Relaxed point defects in Sb8Se9S3 (P-1)

Each is one defect in a periodic cell, named by the atoms that it adds and removes. Nearby atoms may have rearranged, and its site needn't be the most stable one. Unless it was free, the lattice is the bulk crystal's, which may come from another functional.

One interstitial Ca atom (CaS12Sb32Se36, charge +2), loosely relaxed in r2SCAN+rVV10:
81
Lattice="3.9864 -0.0752 11.9269 7.8904 11.5431 -0.0121 -7.9058 11.5371 0.0012" pbc="T T T"
Sb -0.916 9.518 0.339
Sb -4.934 9.552 0.306
Sb 2.935 9.554 0.299
Sb -0.954 21.13 0.354
Se -0.974 4.232 0.553
S 2.962 4.357 0.555
Se -1.006 15.813 0.592
S 2.938 15.967 0.561
S 0.994 10.81 1.36
S -6.839 10.772 1.471
Se 4.924 10.937 1.507
Ca -4.986 13.085 1.532
Se -2.994 10.835 1.632
Sb -3.076 6.12 1.691
Sb -2.999 17.696 1.702
Sb 0.979 17.715 1.738
Sb 0.973 6.247 1.773
Se -1.012 7.997 2.489
Se 2.954 8.023 2.501
Se -1.025 19.543 2.469
Se 2.954 19.506 2.487
Se 0.959 13.657 3.431
Se 0.902 2.121 3.528
Se -2.901 13.722 3.514
Se 4.947 13.71 3.465
Sb 2.982 11.889 4.218
Sb -0.987 11.846 4.277
Sb 6.831 11.82 4.271
Se -1.008 5.13 4.422
Se 2.937 5.081 4.409
Se -1.001 16.673 4.404
Sb -4.889 11.717 4.502
Se 2.948 16.605 4.459
Se 0.981 9.967 5.364
S 4.908 10.107 5.423
Se 0.992 21.518 5.383
S -2.994 10.134 5.501
Sb 0.956 3.783 5.62
Sb 0.951 15.226 5.576
Sb -2.98 15.344 5.631
Sb 4.925 15.254 5.634
Sb -1.009 7.673 6.308
Sb 6.905 7.674 6.285
Sb 2.978 7.799 6.319
Sb 2.971 19.265 6.391
S -0.995 12.847 6.523
S 6.895 12.822 6.518
Se 2.938 13.004 6.568
Se 2.953 1.477 6.705
Se 4.937 6.345 7.49
Se 0.997 6.366 7.46
Se 0.968 17.896 7.504
Se 4.927 17.857 7.545
Sb 0.935 11.069 7.73
Sb 4.959 11.143 7.662
Sb -2.922 11.144 7.768
Sb 8.823 11.071 7.766
Se -1.012 9.246 8.479
Se 6.867 9.246 8.455
Se 2.956 9.293 8.492
Se 2.959 20.848 8.535
Se 4.968 3.548 9.284
Se 1.052 15.041 9.28
Se 0.988 3.471 9.427
Se 5.004 15.025 9.45
Sb 2.898 5.352 10.151
Sb 3.056 16.874 10.168
Sb 6.97 16.872 10.215
Sb 7.037 5.356 10.258
S 3.105 12.148 10.431
Se 6.931 12.069 10.352
Se -0.907 12.084 10.5
S 10.781 12.194 10.491
Se 4.961 7.21 11.299
Sb 1.254 13.517 11.337
Se 4.948 18.737 11.297
Sb 4.689 2.12 11.365
S 1.046 7.038 11.362
S 1.006 18.594 11.361
Sb 4.973 13.425 11.574
Sb 8.86 13.437 11.599

One interstitial Ca atom (CaS12Sb32Se36), loosely relaxed in r2SCAN+rVV10:
81
Lattice="3.9864 -0.0752 11.9269 7.8904 11.5431 -0.0121 -7.9058 11.5371 0.0012" pbc="T T T"
Sb -4.897 9.525 0.314
Sb 2.992 9.547 0.342
Sb -0.864 9.471 0.374
Sb -0.927 21.016 0.403
S 3.025 4.411 0.507
Se -0.885 4.244 0.626
Se -0.967 15.813 0.643
S 3.014 15.903 0.624
S 1.032 10.791 1.408
S -6.806 10.723 1.499
Se -2.912 10.855 1.596
Se 5.005 10.906 1.573
Sb -2.878 6.008 1.705
Sb -2.978 17.669 1.701
Sb 1.081 6.181 1.751
Sb 1.009 17.634 1.766
Sb -4.961 13.053 2.371
Se -0.941 7.939 2.522
Se 3.01 8.023 2.528
Se 3.036 19.445 2.469
Se -0.957 19.48 2.543
Se 0.734 2.584 3.308
Se -2.736 14.111 3.308
Se 0.974 13.729 3.497
Se 4.921 13.799 3.527
Ca -4.843 10.496 3.959
Sb 2.995 11.922 4.286
Sb -0.972 11.969 4.275
Sb 6.843 11.988 4.285
Se 2.951 5.218 4.485
Se -1.016 5.187 4.608
Se 2.932 16.638 4.553
Se -0.977 16.732 4.557
Se 0.963 10.061 5.359
S 4.972 10.284 5.423
Se 0.738 21.383 5.449
S -2.741 9.886 5.58
Sb 1 3.794 5.681
Sb 0.953 15.253 5.705
Sb -2.995 15.384 5.67
Sb 4.919 15.294 5.751
Se -4.933 12.652 6.179
Sb 2.968 7.689 6.382
Sb -0.982 7.798 6.446
Sb 6.855 7.769 6.417
Sb 2.963 19.276 6.443
S -1.056 12.951 6.507
S 6.977 13.026 6.497
Se 2.927 13.058 6.617
Se 1.072 6.35 7.603
Se 4.851 6.279 7.598
Sb -3.055 11.252 7.613
Sb 8.974 11.258 7.617
Se 4.926 17.938 7.636
Se 0.954 17.963 7.577
Sb 4.981 11.165 7.741
Sb 0.921 11.098 7.763
Se 2.987 9.398 8.496
Se 2.933 20.94 8.517
Se -0.946 9.29 8.602
Se 6.814 9.32 8.551
Se 5.093 3.521 9.401
Se 1.056 15.02 9.417
Se 1.093 3.401 9.474
Se 5.035 14.983 9.508
Sb 3.024 5.262 10.16
Sb 7.069 5.386 10.199
Sb 3.068 16.807 10.193
Sb 7.061 16.804 10.295
Se -0.886 12.067 10.401
Se 7.006 12.075 10.435
S 3.081 0.61 10.578
S 3.033 12.165 10.579
Se 5.022 7.221 11.314
Se 5.028 18.69 11.345
S 1.097 6.997 11.413
S 1.097 18.649 11.399
Sb 5.05 1.969 11.551
Sb 4.971 13.369 11.636
Sb 1.049 13.479 11.602
Sb 9.045 13.367 11.653

One interstitial Ca atom (CaS12Sb32Se36, charge +1, atomic moments summing to 0.5 μB), relaxed in r2SCAN+rVV10:
81
Lattice="3.9864 -0.0752 11.9269 7.8904 11.5431 -0.0121 -7.9058 11.5371 0.0012" pbc="T T T"
Sb -4.89 9.55 0.293
Sb 2.991 9.557 0.35
Sb -0.859 9.45 0.388
Sb -0.913 21.024 0.431
Se -0.879 4.232 0.646
S 3.015 4.5 0.567
Se -0.986 15.814 0.649
S 3.013 15.896 0.628
S 1.02 10.797 1.406
S -6.774 10.766 1.487
Se -2.95 10.893 1.579
Se 5.015 10.91 1.577
Sb -2.898 6.012 1.718
Sb -2.978 17.697 1.734
Sb 1.072 6.214 1.792
Sb 1.015 17.643 1.785
Sb -4.928 13.259 2.243
Se -0.969 7.961 2.548
Se 3.03 19.464 2.461
Se 3.008 8.045 2.554
Se -0.938 19.501 2.567
Se 0.783 2.491 3.368
Se -2.739 14.062 3.359
Se 0.956 13.721 3.486
Se 4.945 13.777 3.526
Ca -4.858 10.564 3.918
Sb -0.924 11.868 4.299
Sb 6.801 11.872 4.316
Sb 2.978 11.962 4.259
Se 2.96 5.211 4.49
Se -0.988 16.717 4.544
Se -0.994 5.164 4.569
Se 2.933 16.623 4.555
Se 0.977 10.053 5.345
S 4.955 10.272 5.42
Se 0.762 21.363 5.442
S -2.763 9.864 5.552
Sb 1.006 3.835 5.703
Sb 0.953 15.238 5.699
Sb 4.929 15.275 5.737
Sb -2.991 15.401 5.701
Se -4.926 12.638 6.174
Sb 2.98 7.666 6.4
Sb -0.992 7.785 6.419
Sb 6.861 7.765 6.415
Sb 2.962 19.256 6.444
S -1.05 12.909 6.499
S 6.966 12.975 6.497
Se 2.938 13.071 6.604
Se 1.066 6.329 7.593
Se 4.86 6.27 7.611
Sb -3.064 11.231 7.596
Sb 8.977 11.246 7.61
Se 0.94 17.946 7.58
Se 4.936 17.919 7.618
Sb 4.991 11.168 7.741
Sb 0.915 11.084 7.761
Se 6.821 9.319 8.547
Se 2.986 9.387 8.492
Se 2.931 20.92 8.516
Se -0.938 9.271 8.572
Se 5.087 3.533 9.408
Se 1.051 15.052 9.407
Se 1.088 3.405 9.483
Se 5.033 14.99 9.513
Sb 3.004 5.263 10.19
Sb 7.09 5.426 10.242
Sb 3.095 16.831 10.212
Sb 7.055 16.809 10.297
Se -0.888 12.052 10.361
Se 6.997 12.079 10.451
S 10.949 12.15 10.54
S 3.04 12.169 10.55
Se 4.997 7.252 11.349
S 1.099 6.986 11.42
S 1.099 18.672 11.423
Se 5.027 18.678 11.353
Sb 4.988 1.939 11.473
Sb 1.1 13.465 11.51
Sb 4.974 13.388 11.648
Sb 9.025 13.391 11.664
